Relaxed point defects in Te2SOZn4 (I-4)

Each is one defect in a periodic cell, named by the atoms that it adds and removes. Nearby atoms may have rearranged, and its site needn't be the most stable one. Unless it was free, the lattice is the bulk crystal's, which may come from another functional.

Zn in place of one S atom (O6S5Te12Zn25, charge -2), loosely relaxed in r2SCAN:
48
Lattice="2.7738 -8.3215 -5.4591 2.7738 8.3215 -5.4591 8.3215 -2.7738 5.4591" pbc="T T T"
Te 5.457 -2.865 -8.254
Zn 6.633 -0.68 -7.21
Zn 4.367 0.753 -7.2
Zn 3.896 -4.468 -6.879
S 5.515 -5.482 -5.473
Te 8.125 -2.545 -5.545
S 11.041 -0.014 -5.501
Te 2.914 2.597 -5.528
Te 13.8 -2.748 -5.428
S 5.524 5.53 -5.407
Te 8.374 2.694 -5.29
Zn 5.504 0.002 -5.133
Zn 4.5 -6.979 -4.019
Zn 12.042 -4.068 -4.03
Zn 6.579 -3.967 -3.991
Zn 10.017 -1.553 -4.015
Zn 4.496 3.949 -3.979
Zn 4.717 -1.716 -3.829
Zn 6.364 1.651 -3.785
O 5.477 -8.259 -2.812
Te 2.77 -5.403 -2.775
O 11.077 -2.789 -2.832
Te 8.298 -5.504 -2.7
Te 2.711 -0.011 -2.713
Te 8.36 0.003 -2.711
O 11.073 2.775 -2.632
O 5.618 -2.943 -2.513
O 5.481 2.961 -2.532
Zn 9.826 -9.307 -1.502
Zn 6.68 -7.323 -1.49
Zn 9.91 -3.691 -1.47
Zn 6.834 -1.764 -1.453
Zn 4.248 1.79 -1.477
Zn 1.219 -1.757 -1.427
Zn 9.898 1.682 -1.416
Zn 6.731 3.975 -1.381
Zn 4.368 -3.884 -1.303
S 8.366 -2.72 0.039
Te 5.519 0.012 -0.009
S 8.269 2.76 -0.043
Te 10.998 -5.489 0.071
Zn 9.204 -6.732 1.437
Zn 7.406 -4.317 1.471
Zn 3.731 -1.206 1.473
Zn 9.381 -1.167 1.52
Zn 7.253 1.273 1.498
Te 5.555 -2.744 2.69
O 8.283 0.042 2.731

Zn in place of one S atom (O6S5Te12Zn25, charge -4), loosely relaxed in r2SCAN:
48
Lattice="2.7738 -8.3215 -5.4591 2.7738 8.3215 -5.4591 8.3215 -2.7738 5.4591" pbc="T T T"
Te 5.398 -2.69 -8.017
Te 5.465 2.756 -8.045
Zn 7.082 -0.419 -7.042
Zn 3.808 0.755 -6.958
Zn 3.901 -4.509 -6.886
Te 8.112 -2.714 -5.584
S 11.042 -0.036 -5.465
S 5.494 -5.556 -5.438
Te 13.83 -2.773 -5.434
Zn 5.387 -0.038 -5.409
S 5.542 5.565 -5.424
Te 2.702 -2.852 -5.271
Te 8.372 2.708 -5.289
Zn 9.89 -1.594 -4.107
Zn 6.636 -4.093 -3.965
Zn 12.045 -4.046 -3.985
Zn 4.47 -7.03 -3.922
Zn 4.966 -1.754 -3.885
Zn 6.122 1.642 -3.948
Zn 4.365 4.148 -3.871
O 10.894 -2.815 -2.969
O 5.778 -8.192 -2.936
Te 2.756 -0.008 -2.839
Te 8.308 0.043 -2.832
O 11.074 2.803 -2.665
Te 8.411 -5.51 -2.64
O 5.386 2.977 -2.579
O 5.69 -3.033 -2.496
Zn 9.822 -9.325 -1.466
Zn 6.791 -7.252 -1.48
Zn 6.935 -1.804 -1.525
Zn 1.268 -1.711 -1.491
Zn 4.207 1.762 -1.506
Zn 9.774 1.786 -1.498
Zn 6.693 3.883 -1.405
Zn 4.347 -3.919 -1.34
Zn 10.103 -3.722 -1.325
Te 5.627 0.011 -0.112
S 8.411 -2.743 0.031
Te 11.068 0.135 -0.016
S 8.245 2.801 -0.04
Zn 3.891 -1.197 1.383
Zn 7.389 -4.294 1.46
Zn 9.369 -1.136 1.506
Zn 7.275 1.265 1.486
Zn 9.237 -6.846 1.558
Te 5.555 -2.768 2.725
O 8.249 0.01 2.741

Zn in place of one S atom (O6S5Te12Zn25, charge +1, atomic moments summing to 0.6 μB), loosely relaxed in r2SCAN:
48
Lattice="2.7738 -8.3215 -5.4591 2.7738 8.3215 -5.4591 8.3215 -2.7738 5.4591" pbc="T T T"
Te 5.489 -2.849 -8.327
Zn 6.966 -0.989 -7.269
Zn 4.047 1 -7.276
Zn 4.021 -4.512 -6.942
S 5.563 -5.494 -5.453
Te 2.914 -2.63 -5.46
Te 8.163 -2.611 -5.517
Zn 5.493 0.043 -5.451
Te 2.898 2.618 -5.491
S 5.538 5.506 -5.46
Te 8.21 2.616 -5.395
Zn 4.566 -7.073 -4.07
Zn 12.04 -4.022 -4.085
Zn 10.047 -1.487 -4.105
Zn 4.583 3.933 -3.996
Zn 6.54 -3.973 -3.936
Zn 4.528 -1.527 -3.652
Zn 6.561 1.454 -3.648
O 11.032 -2.769 -2.883
O 5.562 -8.306 -2.84
Te 2.815 -5.498 -2.813
Te 8.322 -5.508 -2.704
O 11.115 2.748 -2.726
Te 8.307 5.558 -2.723
O 5.556 -2.829 -2.586
Te 8.393 -0.096 -2.612
Te 2.743 0.041 -2.594
O 5.541 2.819 -2.63
Zn 9.872 -9.302 -1.505
Zn 6.75 -7.321 -1.529
Zn 9.888 -3.727 -1.501
Zn 1.219 -1.798 -1.455
Zn 4.305 -3.869 -1.393
Zn 6.799 -1.837 -1.354
Zn 9.941 1.725 -1.442
Zn 4.313 1.819 -1.408
Zn 6.749 3.877 -1.413
S 8.3 2.738 -0.052
S 8.344 -8.256 -0.049
Te 5.56 0.012 0.006
S 8.337 -2.848 0.07
Zn 9.377 -6.705 1.423
Zn 3.803 -1.255 1.416
Zn 7.26 -4.377 1.509
Zn 9.344 -1.25 1.489
Zn 7.318 1.241 1.504
O 8.352 0.015 2.724
Te 8.315 -2.76 5.437

Zn in place of one S atom (O6S5Te12Zn25, charge +3, atomic moments summing to 0.6 μB), relaxed in r2SCAN:
48
Lattice="2.7738 -8.3215 -5.4591 2.7738 8.3215 -5.4591 8.3215 -2.7738 5.4591" pbc="T T T"
Te 5.468 -2.735 -8.246
Zn 7.341 -1.248 -7.323
Zn 3.799 1.236 -7.311
Zn 3.997 -4.515 -6.891
Te 2.81 -2.665 -5.46
S 5.537 -5.496 -5.428
Te 8.197 -2.695 -5.416
Te 8.286 2.621 -5.432
Te 2.766 2.75 -5.413
Zn 4.395 0.648 -4.664
Zn 4.603 -7.135 -4.064
Zn 12.078 -3.951 -4.072
Zn 10.046 -1.463 -4.127
Zn 6.527 -4.033 -3.895
Zn 4.586 4.09 -3.927
Zn 6.667 1.656 -3.685
Zn 4.36 -1.799 -3.618
O 11.008 -2.74 -2.866
O 5.648 -8.324 -2.849
Te 2.834 -5.586 -2.805
O 11.08 2.706 -2.758
Te 8.344 -5.517 -2.711
Te 8.319 -0.087 -2.678
O 5.546 -2.875 -2.561
Te 2.756 0.083 -2.567
O 5.537 2.894 -2.63
Zn 9.772 1.801 -1.556
Zn 9.876 -9.312 -1.528
Zn 6.821 -7.345 -1.534
Zn 9.828 -3.708 -1.531
Zn 1.139 -1.931 -1.441
Zn 6.782 -1.824 -1.364
Zn 6.799 3.903 -1.391
Zn 4.303 -3.918 -1.35
Zn 4.371 1.903 -1.344
S 8.374 -8.298 -0.056
Te 0.054 0.006 -0.087
S 2.773 -2.792 -0.022
Te 5.605 0.055 -0.012
S 8.335 2.783 -0.02
S 8.332 -2.82 0.061
Zn 9.349 -6.778 1.427
Zn 3.893 -1.25 1.365
Zn 7.269 -4.363 1.473
Zn 9.225 -1.24 1.518
Zn 7.333 1.281 1.498
Te 5.56 -2.774 2.712
O 8.343 0.058 2.741

Zn in place of one S atom (O6S5Te12Zn25, charge -1, atomic moments summing to 0.6 μB), loosely relaxed in r2SCAN:
48
Lattice="2.7738 -8.3215 -5.4591 2.7738 8.3215 -5.4591 8.3215 -2.7738 5.4591" pbc="T T T"
Te 5.486 -2.889 -8.323
Zn 6.66 -0.737 -7.293
Zn 4.294 0.763 -7.275
Zn 3.923 -4.463 -6.91
Te 8.1 -2.524 -5.563
S 5.527 -5.447 -5.462
Te 2.95 2.549 -5.52
Te 13.804 -2.745 -5.428
Te 2.797 -2.647 -5.408
S 5.522 5.521 -5.408
Zn 5.514 0.041 -5.277
Te 8.28 2.67 -5.322
Zn 10.028 -1.522 -4.07
Zn 4.523 -6.969 -4.044
Zn 12.024 -4.07 -4.048
Zn 6.55 -3.907 -3.968
Zn 4.568 3.897 -3.981
Zn 4.643 -1.49 -3.707
Zn 6.455 1.473 -3.679
O 11.046 -2.785 -2.865
O 5.484 -8.254 -2.83
Te 2.778 -5.415 -2.789
Te 8.289 -5.477 -2.704
O 11.081 2.756 -2.659
Te 8.291 5.57 -2.723
Te 2.682 0.012 -2.623
Te 8.401 -0.043 -2.627
O 5.52 2.858 -2.551
O 5.572 -2.841 -2.541
Zn 9.832 -9.303 -1.505
Zn 6.682 -7.303 -1.504
Zn 9.888 -3.691 -1.476
Zn 1.19 -1.787 -1.397
Zn 6.815 -1.784 -1.38
Zn 9.934 1.672 -1.402
Zn 4.251 1.798 -1.425
Zn 6.708 3.928 -1.357
Zn 4.339 -3.852 -1.338
S 8.292 -8.279 -0.052
Te 5.519 0.014 0.027
S 8.275 2.741 -0.044
S 8.334 -2.778 0.081
Zn 9.293 -6.705 1.422
Zn 7.302 -4.349 1.525
Zn 3.729 -1.218 1.471
Zn 9.364 -1.185 1.496
Zn 7.256 1.279 1.513
O 8.293 0.038 2.726

Zn in place of one S atom (O6S5Te12Zn25, charge -3, atomic moments summing to 0.6 μB), loosely relaxed in r2SCAN:
48
Lattice="2.7738 -8.3215 -5.4591 2.7738 8.3215 -5.4591 8.3215 -2.7738 5.4591" pbc="T T T"
Te 5.462 -2.73 -8.085
Te 5.5 2.781 -8.057
Zn 7.164 -0.487 -7.095
Zn 3.829 0.635 -7.045
Zn 3.914 -4.464 -6.904
Te 8.147 -2.727 -5.6
Zn 5.487 -0.015 -5.559
S 11.068 0.009 -5.475
Te 2.821 2.778 -5.462
S 5.494 -5.493 -5.444
Te 13.809 -2.755 -5.406
S 5.539 5.54 -5.417
Te 2.734 -2.751 -5.326
Te 8.312 2.716 -5.306
Zn 9.928 -1.575 -4.144
Zn 4.489 -6.989 -3.959
Zn 12.042 -4.062 -3.97
Zn 6.533 -3.945 -3.972
Zn 4.446 4.047 -3.883
Zn 4.753 -1.437 -3.811
Zn 6.299 1.385 -3.819
O 5.767 -8.178 -2.959
O 10.846 -2.845 -2.96
Te 8.312 -5.498 -2.704
Te 2.688 0.022 -2.701
Te 8.389 -0.002 -2.738
O 11.079 2.788 -2.654
Te 8.314 5.557 -2.704
O 5.6 -2.846 -2.563
O 5.466 2.843 -2.616
Zn 9.835 -9.313 -1.474
Zn 6.771 -7.241 -1.465
Zn 6.887 -1.785 -1.47
Zn 4.218 1.798 -1.452
Zn 4.351 -3.866 -1.385
Zn 9.916 -3.779 -1.424
Zn 1.214 -1.749 -1.416
Zn 9.866 1.743 -1.427
Zn 6.717 3.813 -1.412
Te 5.6 0.024 -0.073
S 8.283 2.767 -0.026
S 8.363 -2.761 0.055
Zn 3.862 -1.225 1.389
Zn 9.308 -6.807 1.549
Zn 7.336 -4.32 1.501
Zn 9.344 -1.14 1.49
Zn 7.271 1.275 1.498
O 8.26 0.035 2.742

Zn in place of one Te atom (O6S6Te11Zn25, charge +2), relaxed in r2SCAN:
48
Lattice="2.7738 -8.3215 -5.4591 2.7738 8.3215 -5.4591 8.3215 -2.7738 5.4591" pbc="T T T"
Te 5.51 0.083 -10.799
Zn 5.478 2.725 -8.298
Te 5.552 -2.835 -8.183
O 8.374 -0.061 -8.179
Zn 7.115 -1.069 -6.963
Zn 4.016 -4.595 -6.931
Zn 3.827 0.784 -6.824
Te 2.851 2.812 -5.582
S 5.563 0.01 -5.545
S 5.542 -5.544 -5.379
Te 2.811 -2.868 -5.351
Te 8.318 -2.799 -5.439
S 11.102 -0.012 -5.387
Zn 4.795 -7.296 -4.118
Zn 4.561 -1.473 -3.976
Zn 6.5 1.556 -4.003
Zn 4.558 3.99 -3.987
Zn 12.087 -4.088 -3.939
Zn 6.573 -3.992 -3.925
Zn 10.066 -1.602 -3.943
Te 8.33 0.054 -2.808
Te 8.328 -5.609 -2.741
O 11.046 -2.874 -2.701
O 5.589 -2.692 -2.737
Te 2.777 0.043 -2.734
O 5.539 2.774 -2.728
Te 8.336 5.544 -2.655
Zn 9.893 -9.274 -1.482
Zn 6.799 -7.338 -1.466
Zn 1.173 -1.66 -1.498
Zn 6.875 -1.679 -1.502
Zn 4.321 1.782 -1.458
Zn 9.818 1.808 -1.513
Zn 6.769 3.749 -1.454
Zn 9.803 -3.91 -1.445
Zn 4.492 -3.477 -1.335
Te 5.447 -5.542 -0.104
S 2.723 -2.762 -0.063
S 8.345 -2.766 -0.029
Te 5.549 -0.003 0
S 8.326 2.754 0.004
Zn 9.094 -6.591 1.366
Zn 7.223 -4.218 1.418
Zn 9.373 -1.224 1.421
Zn 3.854 -1.32 1.48
Zn 7.342 1.203 1.468
O 8.252 -5.455 2.709
O 8.362 -0.016 2.703

Zn in place of one Te atom (O6S6Te11Zn25, charge +4), relaxed in r2SCAN:
48
Lattice="2.7738 -8.3215 -5.4591 2.7738 8.3215 -5.4591 8.3215 -2.7738 5.4591" pbc="T T T"
Te 5.55 -2.638 -8.183
Te 5.577 2.535 -8.185
Zn 3.956 -4.502 -6.989
Zn 7.146 -0.955 -6.926
Zn 3.901 0.937 -6.852
S 5.46 -5.579 -5.516
Te 8.25 -2.745 -5.397
S 11.298 -0.173 -5.415
S 5.482 -0.043 -5.426
Zn 2.809 8.262 -5.442
Te 8.481 2.246 -5.147
Zn 6.465 -4.056 -4.01
Zn 4.442 -1.572 -3.985
Zn 10.092 -1.592 -3.993
Zn 6.101 1.572 -3.96
Zn 4.409 4.09 -3.996
Zn 4.825 -7.004 -3.837
Zn 11.912 -4.135 -3.813
Te 8.446 0.419 -2.987
O 5.673 -8.399 -2.77
Te 8.231 -5.609 -2.756
Te 2.683 0.086 -2.785
O 5.413 -2.874 -2.728
O 11.032 -2.786 -2.706
O 5.425 2.887 -2.725
Zn 9.78 -9.271 -1.714
Zn 4.003 -3.767 -1.69
Zn 1.409 -1.776 -1.567
Zn 6.992 -7.539 -1.481
Zn 9.778 -3.85 -1.516
Zn 4.24 1.811 -1.498
Zn 9.944 1.946 -1.452
Zn 6.702 3.85 -1.463
Zn 6.516 -1.995 -1.385
S 8.267 -2.766 -0.123
Te 11.034 0.042 -0.064
Te 5.631 0.062 -0.138
Te 11.045 -5.561 -0.021
S 2.793 -2.783 0.004
S 8.324 2.879 -0.025
Zn 7.441 -4.334 1.431
Zn 3.946 -1.256 1.403
Zn 9.253 -1.196 1.366
Zn 7.336 1.287 1.419
Zn 9.399 -6.826 1.514
O 8.45 -5.496 2.745
Te 5.64 -2.87 2.687
O 8.312 0.019 2.671

Zn in place of one Te atom (O6S6Te11Zn25, charge -2), relaxed in r2SCAN:
48
Lattice="2.7738 -8.3215 -5.4591 2.7738 8.3215 -5.4591 8.3215 -2.7738 5.4591" pbc="T T T"
Te 5.531 -2.783 -8.197
O 8.4 -0.09 -8.077
Zn 4.095 1.106 -7.4
Zn 4.001 -4.559 -6.912
Zn 7.05 -1.003 -6.903
S 5.522 -5.6 -5.461
Te 8.316 -2.795 -5.468
S 5.501 0.063 -5.528
Te 2.82 2.715 -5.518
Te 2.834 -8.247 -5.376
Zn 12.111 -4.017 -4.056
Zn 4.562 -1.504 -4.08
Zn 6.52 -4.048 -4.034
Zn 10.11 -1.527 -4.03
Zn 6.552 1.554 -4.037
Zn 4.529 4.018 -4.023
Zn 4.48 -6.998 -3.503
O 11.022 -2.852 -2.818
O 5.627 -2.694 -2.829
Te 8.33 0.007 -2.761
Te 8.292 -5.567 -2.726
Zn 2.814 -5.54 -2.713
Te 2.781 -0.025 -2.747
O 5.543 2.777 -2.747
O 11.026 2.846 -2.641
Zn 4.195 -3.801 -1.9
Zn 9.893 -3.831 -1.489
Zn 6.798 -1.768 -1.503
Zn 4.289 1.783 -1.492
Zn 6.786 3.785 -1.517
Zn 9.865 -9.315 -1.434
Zn 6.804 -7.342 -1.37
Zn 1.21 -1.739 -1.409
Zn 9.86 1.746 -1.439
Te 5.493 -5.472 -0.059
S 2.797 -2.79 -0.008
S 8.34 -2.787 -0.013
Te 5.523 -0.02 -0.003
S 8.293 2.748 -0.01
S 8.383 -8.28 0.061
Te 11.054 -5.609 0.052
Zn 7.296 -4.348 1.463
Zn 3.75 -1.273 1.504
Zn 9.356 -1.222 1.468
Zn 7.283 1.214 1.486
Zn 9.441 -6.862 1.943
Te 5.587 -2.766 2.736
O 8.313 -0.004 2.724

Zn in place of one Te atom (O6S6Te11Zn25, charge -4), loosely relaxed in r2SCAN:
48
Lattice="2.7738 -8.3215 -5.4591 2.7738 8.3215 -5.4591 8.3215 -2.7738 5.4591" pbc="T T T"
Te 5.526 -2.715 -8.324
O 8.412 -0.076 -8.035
Zn 4.094 -4.511 -6.977
Zn 7.062 -1.063 -6.969
Zn 4.063 1.048 -6.993
S 5.597 -5.501 -5.469
Te 8.328 -2.799 -5.452
S 5.552 -0.014 -5.451
Te 2.8 2.762 -5.451
Te 8.289 2.792 -5.451
Te 2.794 -2.784 -5.442
Zn 4.582 -7.55 -4.193
Zn 12.104 -3.615 -4.168
Zn 10.259 -1.622 -4.092
Zn 6.55 -4.001 -3.978
Zn 6.569 1.504 -3.962
Zn 4.567 4.04 -3.98
Zn 4.477 -1.483 -3.921
Te 2.839 -5.622 -2.912
O 10.998 2.632 -2.877
Te 8.36 -0.056 -2.76
O 5.547 2.758 -2.75
Te 8.306 -5.523 -2.693
O 5.533 -2.768 -2.723
Te 2.733 -0.026 -2.586
Te 8.329 5.589 -2.612
O 10.985 -2.706 -2.543
Zn 4.232 -3.839 -1.549
Zn 6.771 -1.747 -1.479
Zn 4.29 1.795 -1.497
Zn 6.794 3.772 -1.526
Zn 10.32 -9.256 -1.357
Zn 6.774 -7.316 -1.411
Zn 9.822 -3.744 -1.377
Zn 9.864 1.811 -1.431
Zn 0.803 -1.835 -1.252
S 8.324 -8.295 -0.047
S 2.805 -2.835 -0.029
Te 5.501 -0.001 0.017
S 8.258 2.757 -0.045
S 8.257 -2.764 0.068
Zn 9.309 -6.848 1.448
Zn 7.299 1.289 1.413
Zn 3.734 -1.304 1.506
Zn 9.374 -1.246 1.528
Zn 7.232 -4.3 1.573
O 8.429 0.182 2.557
Zn 8.311 -2.735 5.397

Zn in place of one Te atom (O6S6Te11Zn25, charge +1, atomic moments summing to 0.5 μB), loosely relaxed in r2SCAN:
48
Lattice="2.7738 -8.3215 -5.4591 2.7738 8.3215 -5.4591 8.3215 -2.7738 5.4591" pbc="T T T"
Te 5.519 0.08 -10.801
Te 5.549 -2.815 -8.167
O 8.373 -0.056 -8.169
Zn 5.511 2.814 -8.053
Zn 4.018 0.996 -7.107
Zn 4.008 -4.583 -6.925
Zn 7.087 -1.023 -6.934
Te 2.837 2.785 -5.566
S 5.53 0.032 -5.541
S 5.54 -5.558 -5.392
Te 2.791 -2.859 -5.364
Te 8.309 -2.782 -5.448
S 11.111 -0.014 -5.38
Zn 4.802 -7.313 -4.126
Zn 4.567 -1.475 -3.991
Zn 6.516 1.545 -4.006
Zn 4.554 4 -3.997
Zn 12.079 -4.078 -3.941
Zn 6.571 -4.002 -3.936
Zn 10.055 -1.586 -3.932
O 5.585 -2.707 -2.76
Te 8.303 0.021 -2.753
Te 8.336 -5.585 -2.703
O 11.051 -2.856 -2.719
Te 2.769 0.029 -2.731
O 5.545 2.778 -2.726
Te 8.334 5.54 -2.66
Zn 4.279 -3.737 -1.646
Zn 9.884 -9.286 -1.462
Zn 6.803 -1.739 -1.486
Zn 4.323 1.776 -1.47
Zn 9.839 1.786 -1.497
Zn 6.771 3.753 -1.455
Zn 6.792 -7.33 -1.442
Zn 9.857 -3.848 -1.431
Zn 1.221 -1.692 -1.45
Te 5.46 -5.513 -0.075
S 2.775 -2.793 -0.047
S 8.335 -2.772 -0.016
Te 5.544 0.003 0.004
S 8.329 2.751 0.004
Zn 9.112 -6.596 1.379
Zn 7.239 -4.24 1.446
Zn 9.361 -1.222 1.43
Zn 3.843 -1.334 1.472
Zn 7.328 1.21 1.48
O 8.286 -5.466 2.739
O 8.346 -0.015 2.721

Zn in place of one Te atom (O6S6Te11Zn25, charge -1, atomic moments summing to 0.6 μB), loosely relaxed in r2SCAN:
48
Lattice="2.7738 -8.3215 -5.4591 2.7738 8.3215 -5.4591 8.3215 -2.7738 5.4591" pbc="T T T"
Te 5.511 -2.795 -8.182
O 8.383 -0.049 -8.16
Zn 3.934 1.224 -7.305
Zn 7.044 -0.967 -6.96
Zn 4 -4.563 -6.907
S 5.48 0.097 -5.597
S 5.58 -5.574 -5.479
Te 8.307 -2.752 -5.521
S 11.104 -0.006 -5.42
Te 2.83 -8.226 -5.333
Te 2.723 -2.897 -5.331
Zn 4.56 -1.486 -4.074
Zn 6.533 1.545 -4.058
Zn 6.582 -4.01 -4.037
Zn 12.092 -4.007 -3.987
Zn 10.05 -1.563 -4.008
Zn 4.536 4.022 -4.016
Zn 4.624 -6.922 -3.699
Zn 2.828 -5.552 -2.761
O 11.001 -2.838 -2.758
O 5.633 -2.7 -2.832
O 5.55 2.776 -2.759
Te 8.319 -5.57 -2.725
Te 2.766 -0.007 -2.717
Te 8.299 0.023 -2.749
O 11.062 2.808 -2.62
Zn 4.347 -3.901 -1.829
Zn 6.802 -1.771 -1.495
Zn 4.331 1.763 -1.503
Zn 6.784 3.784 -1.518
Zn 9.869 -9.32 -1.434
Zn 6.797 -7.341 -1.428
Zn 9.877 -3.857 -1.434
Zn 1.237 -1.739 -1.392
Zn 9.824 1.776 -1.415
S 2.817 -2.84 -0.057
Te 5.533 -5.513 -0.029
S 8.338 -2.797 0.004
Te 5.557 -0.007 -0.006
Te 11.081 -0.005 0.001
S 8.285 2.783 0.012
Zn 3.772 -1.278 1.447
Zn 7.333 -4.349 1.499
Zn 9.335 -1.246 1.485
Zn 7.307 1.217 1.493
Zn 9.277 -6.978 1.845
O 8.32 -0.012 2.738
Te 5.594 -2.772 2.753

Zn in place of one Te atom (O6S6Te11Zn25, charge -3, atomic moments summing to 0.6 μB), relaxed in r2SCAN:
48
Lattice="2.7738 -8.3215 -5.4591 2.7738 8.3215 -5.4591 8.3215 -2.7738 5.4591" pbc="T T T"
Te 5.51 -2.698 -8.33
O 8.381 -0.057 -8.149
Zn 4.082 -4.488 -6.97
Zn 7.066 -1.04 -6.999
Zn 4.029 0.995 -6.976
S 5.601 -5.505 -5.478
Te 8.329 -2.788 -5.487
Te 2.801 2.747 -5.453
S 5.586 5.478 -5.458
Te 2.785 -2.782 -5.437
S 5.553 -0.022 -5.449
Te 8.317 2.781 -5.441
Zn 4.579 -7.403 -4.249
Zn 12.032 -3.683 -4.22
Zn 10.254 -1.62 -4.105
Zn 6.559 -3.994 -3.981
Zn 6.573 1.503 -3.971
Zn 4.539 4.022 -3.958
Zn 4.48 -1.495 -3.92
Te 2.817 -5.666 -2.88
Te 8.354 -0.072 -2.77
O 11.067 2.7 -2.76
O 5.549 2.751 -2.751
Te 8.312 -5.528 -2.709
O 5.524 -2.783 -2.721
O 10.991 -2.741 -2.585
Te 2.719 -0.013 -2.603
Te 8.39 5.584 -2.579
Zn 6.761 -7.329 -1.466
Zn 4.249 -3.863 -1.538
Zn 6.772 -1.77 -1.475
Zn 4.297 1.783 -1.503
Zn 9.864 1.754 -1.462
Zn 6.8 3.766 -1.532
Zn 9.823 -3.759 -1.4
Zn 10.242 -9.185 -1.292
Zn 0.947 -1.775 -1.192
S 8.27 2.728 -0.067
Zn 11 -11.024 -0.039
S 8.298 -8.248 -0.023
Te 5.505 -0.012 -0.002
S 8.271 -2.776 0.058
Zn 7.302 1.273 1.42
Zn 9.318 -6.813 1.499
Zn 3.79 -1.328 1.512
Zn 9.341 -1.231 1.52
Zn 7.28 -4.305 1.585
O 8.401 0.162 2.608
